Relaxed surfaces of Hf4BN2 (R-3m)

Miller indices refer to the conventional cell with roughly a = 3.3 Å, c = 31.0 Å. A slab's termination, or an adsorbate's site, needn't be the most stable one. Unless it was free, the lattice is the bulk crystal's, which may come from another functional.

A (10-17) slab (5 B, 20 Hf and 10 N atoms), relaxed in r2SCAN:
35
Lattice="3.2811 0 0 -1.6406 12.412 0 0 0 25.1891" pbc="T T F"
B 1.641 3.314 7.588
Hf 1.641 10.976 7.678
N 0 12.4 7.668
Hf 0 1.638 7.828
Hf 0 5.017 7.917
N 1.641 6.704 7.973
Hf 0 8.148 8.18
N 0 1.548 10.006
Hf 0 12.371 9.976
Hf 1.641 3.208 10.126
B 0 4.839 10.16
Hf 1.641 6.479 10.308
N 0 8.16 10.343
Hf 1.641 9.745 10.485
Hf 0 1.474 12.302
N 1.641 3.026 12.414
Hf 0 4.682 12.522
B 1.641 6.34 12.595
Hf 0 7.999 12.667
N 1.641 9.655 12.776
Hf 0 11.207 12.887
Hf 1.641 2.936 14.704
N 0 4.521 14.846
Hf 1.641 6.202 14.881
B 0 7.842 15.029
Hf 1.641 9.473 15.063
Hf 0 0.31 15.213
N 0 11.133 15.183
Hf 0 4.533 17.009
N 1.641 5.977 17.216
Hf 0 7.664 17.272
Hf 0 11.043 17.361
N 0 0.281 17.521
Hf 1.641 1.705 17.512
B 1.641 9.367 17.601

A (1 0 -1 10) slab (5 B, 20 Hf and 10 N atoms), relaxed in r2SCAN:
35
Lattice="3.2811 0 0 0 14.1355 0 0 0 24.5168" pbc="T T F"
N 1.641 1.561 7.643
Hf 0 2.999 7.709
B 1.641 12.211 7.82
Hf 0 13.946 7.855
Hf 0 10.59 8.331
N 1.641 8.906 8.46
Hf 0 7.489 8.693
Hf 1.641 4.912 9.735
N 0 3.333 9.752
Hf 1.641 1.646 10
B 0 0.009 10.086
Hf 1.641 12.516 10.331
N 0 10.862 10.483
Hf 1.641 9.274 10.746
Hf 0 6.801 11.736
N 1.641 5.209 11.91
Hf 0 3.556 12.091
B 1.641 1.904 12.258
Hf 0 0.252 12.425
N 1.641 12.735 12.607
Hf 0 11.143 12.78
Hf 1.641 8.669 13.771
N 0 7.081 14.034
Hf 1.641 5.427 14.186
B 0 3.799 14.43
Hf 1.641 2.162 14.517
N 0 0.476 14.764
Hf 1.641 13.031 14.782
Hf 0 10.454 15.823
N 1.641 9.037 16.056
Hf 0 7.354 16.186
Hf 0 3.998 16.662
B 1.641 5.733 16.696
Hf 0 0.809 16.808
N 1.641 2.247 16.873

A (10-14) slab (4 B, 16 Hf and 8 N atoms), relaxed in r2SCAN:
28
Lattice="3.2811 0 0 0 11.1558 0 0 0 25.6778" pbc="T T F"
Hf 0 3.795 7.728
N 1.641 5.078 7.917
Hf 0 6.646 8.546
B 1.641 8.293 8.663
Hf 0 9.871 9.332
N 1.641 0.288 9.751
Hf 0 1.728 10.168
Hf 1.641 4.512 10.231
N 0 6.051 10.666
Hf 1.641 7.629 11.114
B 0 9.223 11.486
Hf 1.641 10.804 11.948
N 0 1.278 12.354
Hf 1.641 2.763 12.822
Hf 0 5.497 12.856
N 1.641 6.983 13.324
Hf 0 8.613 13.729
B 1.641 10.193 14.191
Hf 0 0.631 14.564
N 1.641 2.21 15.011
Hf 0 3.749 15.447
Hf 1.641 6.533 15.51
N 0 7.973 15.926
Hf 1.641 9.546 16.346
B 0 11.123 17.015
Hf 1.641 1.614 17.132
N 0 3.183 17.761
Hf 1.641 4.466 17.949
